Relaxed structures: Pm-3m FeRh(110) on F-43m NbFeSb(110)

2 cells of FeRh(110) on 1 of NbFeSb(110), with [1-10] along [1-10]; the film is strained by −1.0% and −1.0% in the plane and +1.1% along its normal. The learned potential PET-MAD placed the film on the substrate, for up to three pairs of terminations. DFT then relaxed up to 6 Å on each side of the interface, with the rest of the substrate held and the rest of the film rigid, and the same atoms of each slab alone.

The strained slab of Pm-3m FeRh(110) alone (12 Fe and 12 Rh atoms), relaxed in r2SCAN+rVV10:
24
Lattice="4.1792 0 0 0 5.9102 0 0 0 24" pbc="T T F"
Fe 4.174 1.499 6.63
Fe 4.174 4.454 6.63
Rh 2.082 0.021 6.817
Rh 2.082 2.976 6.817
Rh 4.175 0.021 8.819
Fe 2.085 1.499 8.804
Rh 4.175 2.976 8.819
Fe 2.085 4.454 8.804
Rh 2.087 0.021 10.945
Fe 4.176 1.499 10.942
Rh 2.087 2.976 10.945
Fe 4.176 4.454 10.942
Rh 4.176 0.021 13.066
Fe 2.086 1.499 13.066
Rh 4.176 2.976 13.066
Fe 2.086 4.454 13.066
Rh 2.086 0.021 15.199
Fe 4.176 1.499 15.199
Rh 2.086 2.976 15.199
Fe 4.176 4.454 15.199
Rh 4.176 0.021 17.333
Fe 2.086 1.499 17.333
Rh 4.176 2.976 17.333
Fe 2.086 4.454 17.333
